Relaxed structures: CaPt3P

One point defect at a time was put into CaPt3P: P vacancy; Ca vacancy. The perfect cell has 30 atoms. Its lattice was held, and the atoms relaxed.

CaPt3P (Pm), relaxed in r2SCAN:
{"group": "Pm", "cell": {"a": 4.012, "b": 4.012, "c": 5.426, "beta": 90.0}, "sites": [["Ca", "1b", 0.0004, 0.5, 0.9995], ["P", "1a", 0.4994, 0, 0.2669], ["Pt", "1a", 0.5006, 0, 0.8599], ["Pt", "1a", 0.9996, 0, 0.495], ["Pt", "1b", 0.5, 0.5, 0.4952]]}

CaPt3P (Pm), relaxed in PBEsol:
{"group": "Pm", "cell": {"a": 3.983, "b": 3.983, "c": 5.408, "beta": 90.0}, "sites": [["Ca", "1a", 0.9997, 0, 0.9994], ["P", "1b", 0.5004, 0.5, 0.7349], ["Pt", "1a", 0.5, 0, 0.5033], ["Pt", "1b", 0.0002, 0.5, 0.5033], ["Pt", "1b", 0.4996, 0.5, 0.1426]]}

A neutral P vacancy in CaPt3P (Pm), 30-atom cell, relaxed in r2SCAN:
29
Lattice="-4.0125 4.0125 5.4255 -4.0125 -4.0125 5.4255 8.025 4.0125 5.4255" pbc="T T T"
Pt -2.004 -0.003 2.758
Pt 0.075 2.006 2.843
Pt 3.925 2.006 2.797
P -2.051 -2.006 4
P -1.955 2.006 3.978
Ca 0.015 0.007 5.421
Ca 0.015 4.005 5.421
Ca -4 0.012 5.466
Ca -4 4.001 5.466
Pt 2.014 2.006 6.047
Pt -2.017 -2.006 6.245
Pt -1.995 2.006 6.198
Pt 2.011 0.004 8.14
Pt 0.034 2.006 8.149
Pt 4.004 2.006 8.136
Pt 2.011 4.009 8.14
Pt -6.017 0.003 8.184
Pt -2.016 -0.048 8.228
Pt -4.038 2.006 8.184
Pt -2.016 4.061 8.228
Pt 4.026 6.019 8.177
P -1.98 2.006 9.342
P 1.954 6.019 9.331
P 2.024 2.006 9.422
Ca -0.028 0 10.796
Ca -0.028 4.012 10.796
Pt -2.02 2.006 11.577
Pt 2.037 2.006 11.631
Pt 1.987 6.019 11.566

A neutral P vacancy in CaPt3P (Pm), 30-atom cell, relaxed in PBEsol:
29
Lattice="-3.9826 3.9826 5.4083 -3.9826 -3.9826 5.4083 7.9652 3.9826 5.4083" pbc="T T T"
Pt -1.989 -0.002 2.739
Pt 0.07 1.991 2.837
Pt 3.9 1.991 2.786
P -2.038 -1.991 3.997
P -1.948 1.991 3.984
Ca -3.968 0.013 5.435
Ca 0.004 0.005 5.406
Ca -3.968 3.97 5.435
Ca 0.004 3.978 5.406
Pt 1.996 1.991 6.003
Pt -2.01 -1.991 6.242
Pt -1.988 1.991 6.204
Pt -5.972 0.002 8.148
Pt 1.995 0.008 8.095
Pt 0.034 1.991 8.109
Pt 3.972 1.991 8.087
Pt 1.995 3.975 8.095
Pt 3.997 5.974 8.135
Pt -1.999 -0.05 8.208
Pt -4.007 1.991 8.155
Pt -1.999 4.033 8.208
P -1.964 1.991 9.329
P 1.947 5.974 9.31
P 2.01 1.991 9.393
Ca -0.019 0.006 10.768
Ca -0.019 3.977 10.768
Pt 1.983 5.974 11.543
Pt -2.015 1.991 11.559
Pt 2.039 1.991 11.605

A neutral Ca vacancy in CaPt3P (Pm), 30-atom cell, relaxed in r2SCAN:
29
Lattice="-4.0125 4.0125 5.4255 -4.0125 -4.0125 5.4255 8.025 4.0125 5.4255" pbc="T T T"
Pt -1.999 0 2.817
Pt -0.017 1.981 2.809
P -2.066 -2.072 3.981
P 2.02 2.036 3.971
P -2.066 2.072 3.981
Ca -4.012 0 5.437
Ca -0.027 4.012 5.448
Ca -0.129 0 5.535
Ca 4.039 4.012 5.45
Pt -2.155 -2.141 6.181
Pt 2 2.004 6.167
Pt -2.155 2.141 6.181
Pt -2.022 0 8.122
Pt 2.007 0 8.116
Pt 4.028 2.008 8.096
Pt -4.03 2.032 8.234
Pt 0.004 2.011 8.156
Pt -2.014 4.012 8.24
Pt 2.009 4.012 8.163
Pt 0.004 6.014 8.156
P -1.993 1.977 9.397
P 2.055 1.98 9.371
P 2.055 6.045 9.371
Ca 0.123 4.012 10.926
Pt 2.157 1.866 11.573
Pt -2.012 2.009 11.593
Pt 2.157 6.159 11.573
Pt 0.016 2.005 13.522
Pt 2.02 4.012 13.516

A neutral Ca vacancy in CaPt3P (Pm), 30-atom cell, relaxed in PBEsol:
29
Lattice="-3.9826 3.9826 5.4083 -3.9826 -3.9826 5.4083 7.9652 3.9826 5.4083" pbc="T T T"
Pt -1.985 0 2.813
Pt -0.02 1.967 2.806
P -2.06 -2.067 3.982
P 2.009 2.031 3.966
P -2.06 2.067 3.982
Ca -3.981 0 5.416
Ca -0.026 3.983 5.43
Ca 4.009 3.983 5.425
Ca -0.136 0 5.512
Pt -2.152 -2.142 6.18
Pt 1.985 1.989 6.157
Pt -2.152 2.142 6.18
Pt -2.007 0 8.073
Pt 1.99 0 8.075
Pt 0.004 1.995 8.115
Pt 4.001 1.994 8.051
Pt 1.994 3.983 8.126
Pt 0.004 5.97 8.115
Pt -4.002 2.016 8.215
Pt -1.998 3.983 8.225
P 2.046 1.963 9.348
P 2.046 6.002 9.348
P -1.973 1.952 9.374
Ca 0.13 3.983 10.885
Pt 2.154 1.834 11.551
Pt -1.998 1.993 11.566
Pt 2.154 6.131 11.551
Pt 2.007 3.983 13.449
Pt 0.019 1.989 13.459
